Relaxed structures: I4/mmm In(110) on Pnma PtGe(101)

11 cells of In(110) on 4 of PtGe(101), with [3-31] along [010]; the film is strained by +3.5% and −0.9% in the plane and −2.2% along its normal. The learned potential PET-MAD placed the film on the substrate, for up to three pairs of terminations. DFT then relaxed up to 6 Å on each side of the interface, with the rest of the substrate held and the rest of the film rigid, and the same atoms of each slab alone.

The interface (Ge48In55Pt48), relaxed in r2SCAN+rVV10:
151
Lattice="-7.4256 0 0 -3.7128 -16.7629 0 0 0 35.84" pbc="T T F"
Ge -6.499 -10.672 6.746
Ge -2.786 -10.672 6.746
Ge -6.499 -2.291 6.746
Ge -2.786 -2.291 6.746
Pt -10.212 -16.576 7.004
Pt -6.499 -16.576 7.004
Pt -8.36 -12.312 7.009
Pt -4.647 -12.312 7.009
Pt -6.499 -8.194 7.004
Pt -2.786 -8.194 7.004
Pt -4.647 -3.93 7.009
Pt -0.934 -3.93 7.009
Ge -10.212 -14.104 7.457
Ge -6.5 -14.104 7.457
Ge -6.499 -5.722 7.457
Ge -2.787 -5.722 7.457
Ge -8.353 -16.356 8.51
Ge -4.64 -16.356 8.51
Ge -8.353 -7.975 8.51
Ge -4.64 -7.975 8.51
Ge -8.349 -11.427 9.251
Ge -4.636 -11.427 9.251
Ge -4.636 -3.046 9.251
Ge -0.923 -3.046 9.251
Pt -8.362 -13.956 9.398
Pt -4.649 -13.956 9.398
Pt -6.492 -9.77 9.44
Pt -2.779 -9.77 9.44
Pt -8.362 -5.575 9.398
Pt -4.649 -5.575 9.398
Pt -6.492 -1.388 9.44
Pt -2.779 -1.388 9.44
Pt -8.352 -16.383 11.022
Pt -4.639 -16.383 11.022
Pt -6.502 -12.195 11.02
Pt -2.789 -12.195 11.02
Pt -8.352 -8.002 11.022
Pt -4.639 -8.002 11.022
Pt -6.502 -3.814 11.02
Pt -2.789 -3.814 11.02
Ge -10.21 -14.677 11.109
Ge -6.497 -14.677 11.109
Ge -6.497 -6.295 11.109
Ge -2.784 -6.295 11.109
Ge -6.497 -9.708 11.879
Ge -2.785 -9.708 11.879
Ge -6.497 -1.327 11.879
Ge -2.785 -1.327 11.879
Ge -8.354 -11.956 12.699
Ge -4.641 -11.956 12.699
Ge -4.641 -3.574 12.699
Ge -0.928 -3.574 12.699
Ge -4.633 -15.371 13.444
Ge -8.36 -15.348 13.438
Ge -8.358 -6.968 13.417
Ge -4.639 -6.966 13.42
Pt -10.212 -13.644 13.57
Pt -6.481 -13.643 13.561
Pt -8.36 -9.456 13.573
Pt -4.645 -9.456 13.571
Pt -6.497 -5.258 13.573
Pt -2.78 -5.255 13.568
Pt -4.647 -1.08 13.577
Pt -0.935 -1.092 13.569
Pt -6.557 -16.095 15.149
Pt -8.354 -11.9 15.146
Pt -6.516 -7.724 15.132
Pt -10.188 -16.114 15.18
Pt -4.624 -11.931 15.175
Pt -2.793 -7.744 15.154
Pt -0.928 -3.555 15.176
Pt -4.641 -3.543 15.17
Ge -6.48 -10.234 15.292
Ge -6.503 -1.833 15.344
Ge -2.784 -1.831 15.317
Ge -2.79 -10.216 15.396
Ge -6.472 -13.641 16.033
Ge -2.777 -5.257 16.047
Ge -10.207 -13.651 16.052
Ge -6.509 -5.244 16.065
Ge -4.67 -15.843 16.826
Ge -4.652 -7.464 16.846
Ge -8.359 -7.484 16.879
Ge -8.37 -15.832 17.142
Pt -8.317 -13.332 17.632
Ge -8.328 -10.854 17.619
Pt -6.475 -9.201 17.596
Ge -4.656 -2.47 17.596
Ge -0.949 -2.481 17.626
Pt -2.795 -0.81 17.636
Pt -4.635 -13.381 17.741
Ge -4.646 -10.898 17.674
Pt -4.628 -4.982 17.72
Pt -6.538 -0.801 17.712
Pt -2.796 -9.172 17.783
Pt -8.369 -4.968 17.753
In -4.2 -15.769 19.547
In -10.063 -13.223 19.628
In -6.553 -13.192 19.648
In -4.26 -7.198 19.569
In -8.645 -7.082 19.614
In -2.807 -4.023 19.563
In -6.466 -4.674 19.675
In -6.541 -9.272 20.238
In -3.324 -0.05 20.166
In -2.565 -10.232 20.271
In -6.128 -1.464 20.32
In -9.245 -15.455 21.912
In -7.426 -11.527 22.103
In -3.663 -2.549 22.071
In -5.765 -6.585 22.188
In -6.108 -14.471 22.342
In -2.648 -5.568 22.265
In -1.008 -0.659 22.289
In -3.171 -12.698 22.434
In -4.575 -9.755 22.439
In -8.683 -8.409 22.436
In -7.149 -3.62 22.361
In -6.983 -16.742 24.641
In -3.946 -15.218 24.641
In -8.334 -13.694 24.641
In -5.296 -12.17 24.641
In -9.684 -10.646 24.641
In -6.646 -9.123 24.641
In -3.608 -7.599 24.641
In -7.996 -6.075 24.641
In -4.958 -4.551 24.641
In -1.921 -3.027 24.641
In -6.308 -1.503 24.641
In -9.176 -15.987 26.921
In -6.139 -14.463 26.921
In -3.101 -12.94 26.921
In -7.489 -11.416 26.921
In -4.451 -9.892 26.921
In -8.839 -8.368 26.921
In -5.801 -6.844 26.921
In -2.763 -5.32 26.921
In -7.151 -3.796 26.921
In -4.113 -2.272 26.921
In -1.076 -0.748 26.921
In -6.982 -16.743 29.229
In -3.944 -15.219 29.229
In -8.332 -13.695 29.229
In -5.294 -12.171 29.229
In -9.682 -10.647 29.229
In -6.644 -9.123 29.229
In -3.607 -7.6 29.229
In -7.994 -6.076 29.229
In -4.957 -4.552 29.229
In -1.919 -3.028 29.229
In -6.307 -1.504 29.229

The strained slab of I4/mmm In(110) alone (In55), relaxed in r2SCAN+rVV10:
55
Lattice="-7.4256 0 0 -3.7128 -16.7629 0 0 0 22.4" pbc="T T F"
In -7.04 -16.751 6.45
In -4.002 -15.227 6.45
In -8.39 -13.703 6.45
In -5.352 -12.18 6.45
In -9.74 -10.656 6.45
In -6.702 -9.132 6.45
In -3.664 -7.608 6.45
In -8.052 -6.084 6.45
In -5.014 -4.56 6.45
In -1.977 -3.036 6.45
In -6.365 -1.512 6.45
In -9.233 -15.99 8.813
In -6.196 -14.466 8.813
In -3.158 -12.942 8.813
In -7.546 -11.418 8.813
In -4.508 -9.894 8.813
In -8.896 -8.37 8.813
In -5.858 -6.846 8.813
In -2.82 -5.322 8.813
In -7.208 -3.798 8.813
In -4.17 -2.275 8.813
In -1.133 -0.751 8.813
In -7.038 -16.753 11.2
In -4 -15.229 11.2
In -8.388 -13.705 11.2
In -5.35 -12.181 11.2
In -9.738 -10.657 11.2
In -6.7 -9.133 11.2
In -3.662 -7.609 11.2
In -8.05 -6.085 11.2
In -5.012 -4.561 11.2
In -1.975 -3.038 11.2
In -6.362 -1.514 11.2
In -9.231 -15.998 13.48
In -6.193 -14.474 13.48
In -3.155 -12.95 13.48
In -7.543 -11.426 13.48
In -4.505 -9.902 13.48
In -8.893 -8.378 13.48
In -5.855 -6.854 13.48
In -2.817 -5.331 13.48
In -7.205 -3.807 13.48
In -4.168 -2.283 13.48
In -1.13 -0.759 13.48
In -7.036 -16.754 15.788
In -3.998 -15.23 15.788
In -8.386 -13.706 15.788
In -5.348 -12.182 15.788
In -9.736 -10.658 15.788
In -6.698 -9.134 15.788
In -3.661 -7.61 15.788
In -8.049 -6.086 15.788
In -5.011 -4.562 15.788
In -1.973 -3.038 15.788
In -6.361 -1.515 15.788

The interface (Ge48In55Pt48), relaxed in r2SCAN+rVV10:
151
Lattice="-7.4256 0 0 -3.7128 -16.7629 0 0 0 35.84" pbc="T T F"
Ge -8.353 -16.472 6.637
Ge -4.64 -16.472 6.637
Ge -8.353 -8.09 6.637
Ge -4.64 -8.09 6.637
Ge -8.354 -11.567 7.198
Ge -4.641 -11.567 7.198
Ge -4.641 -3.185 7.198
Ge -0.929 -3.185 7.198
Pt -6.502 -9.789 7.411
Pt -2.789 -9.789 7.411
Pt -6.502 -1.407 7.411
Pt -2.789 -1.407 7.411
Pt -8.353 -14.045 7.593
Pt -4.64 -14.045 7.593
Pt -8.353 -5.663 7.593
Pt -4.64 -5.663 7.593
Pt -8.356 -16.503 9.142
Pt -4.643 -16.503 9.142
Ge -10.21 -14.716 9.088
Ge -6.497 -14.716 9.088
Pt -6.501 -12.184 9.07
Pt -2.789 -12.184 9.07
Pt -8.356 -8.122 9.142
Pt -4.643 -8.122 9.142
Ge -6.497 -6.334 9.088
Ge -2.784 -6.334 9.088
Pt -6.501 -3.803 9.07
Pt -2.789 -3.803 9.07
Ge -6.497 -9.762 9.887
Ge -2.784 -9.762 9.887
Ge -6.497 -1.381 9.887
Ge -2.784 -1.381 9.887
Ge -8.355 -11.99 10.738
Ge -4.642 -11.99 10.738
Ge -4.642 -3.608 10.738
Ge -0.929 -3.608 10.738
Ge -8.352 -15.407 11.479
Ge -4.64 -15.407 11.479
Ge -8.352 -7.026 11.479
Ge -4.64 -7.026 11.479
Pt -10.21 -13.703 11.579
Pt -6.498 -13.703 11.579
Pt -8.354 -9.522 11.647
Pt -4.641 -9.522 11.647
Pt -6.497 -5.321 11.579
Pt -2.785 -5.321 11.579
Pt -4.641 -1.141 11.647
Pt -0.928 -1.141 11.647
Pt -10.217 -16.152 13.207
Pt -6.502 -16.16 13.199
Pt -8.355 -11.969 13.224
Pt -4.638 -11.985 13.226
Pt -6.501 -7.785 13.224
Pt -2.795 -7.78 13.224
Pt -4.645 -3.599 13.215
Pt -0.93 -3.603 13.215
Ge -6.499 -1.887 13.343
Ge -6.488 -10.274 13.377
Ge -2.791 -10.271 13.374
Ge -2.788 -1.888 13.354
Ge -10.22 -13.673 14.064
Ge -6.507 -13.674 14.063
Ge -6.515 -5.309 14.066
Ge -2.812 -5.306 14.071
Ge -8.35 -15.911 14.875
Ge -4.654 -15.915 14.877
Ge -8.353 -7.516 14.906
Ge -4.644 -7.53 14.926
Ge -8.337 -10.935 15.746
Pt -2.772 -9.223 15.742
Pt -8.388 -5.05 15.73
Pt -4.684 -5.052 15.742
Ge -4.646 -2.553 15.692
Ge -0.931 -2.549 15.65
Pt -2.777 -0.856 15.741
Pt -6.49 -0.837 15.716
Pt -4.659 -13.475 15.755
Pt -8.365 -13.43 15.752
Ge -4.628 -10.979 15.811
Pt -6.457 -9.229 15.758
Pt -8.335 -15.929 17.332
Pt -6.545 -3.287 17.316
Pt -2.777 -3.302 17.336
Pt -4.657 -15.892 17.363
Pt -6.544 -11.668 17.428
Pt -2.734 -11.696 17.378
Pt -8.296 -7.399 17.376
Pt -4.576 -7.438 17.408
Ge -10.179 -14.205 17.49
Ge -6.546 -14.167 17.529
Ge -2.783 -5.717 17.597
Ge -6.434 -5.726 17.678
Ge -6.592 -9.112 18.241
Ge -2.662 -9.128 18.222
Ge -6.634 -0.782 18.216
Ge -2.749 -0.768 18.274
In -4.622 -3.062 19.248
In -4.57 -11.204 19.319
In -0.951 -3.124 19.323
In -4.846 -15.345 20.027
In -9.871 -13.238 20.035
In -6.94 -12.849 20.05
In -8.764 -6.496 20.034
In -8.561 -16.468 20.067
In -4.653 -8.182 20.116
In -8.328 -9.896 20.237
In -5.822 -5.455 20.535
In -2.191 -1.139 21.522
In -5.721 -10.467 22.149
In -3.166 -5.11 22.063
In -4.983 -2.377 22.111
In -7.816 -3.717 22.163
In -4.483 -13.276 22.324
In -6.98 -7.566 22.345
In -10.604 -16.448 22.381
In -7.393 -14.922 22.38
In -2.747 -8.453 22.376
In -8.948 -11.737 22.522
In -5.382 -15.624 24.688
In -9.769 -14.1 24.688
In -6.732 -12.576 24.688
In -3.694 -11.052 24.688
In -8.082 -9.528 24.688
In -5.044 -8.004 24.688
In -2.006 -6.48 24.688
In -6.394 -4.957 24.688
In -3.356 -3.433 24.688
In -7.744 -1.909 24.688
In -4.707 -0.385 24.688
In -10.612 -16.393 26.969
In -7.574 -14.869 26.969
In -4.537 -13.345 26.969
In -8.925 -11.821 26.969
In -5.887 -10.297 26.969
In -2.849 -8.774 26.969
In -7.237 -7.25 26.969
In -4.199 -5.726 26.969
In -1.162 -4.202 26.969
In -5.549 -2.678 26.969
In -2.512 -1.154 26.969
In -5.38 -15.625 29.276
In -9.768 -14.101 29.276
In -6.73 -12.577 29.276
In -3.692 -11.053 29.276
In -8.08 -9.529 29.276
In -5.042 -8.005 29.276
In -2.005 -6.481 29.276
In -6.393 -4.957 29.276
In -3.355 -3.433 29.276
In -7.743 -1.91 29.276
In -4.705 -0.386 29.276
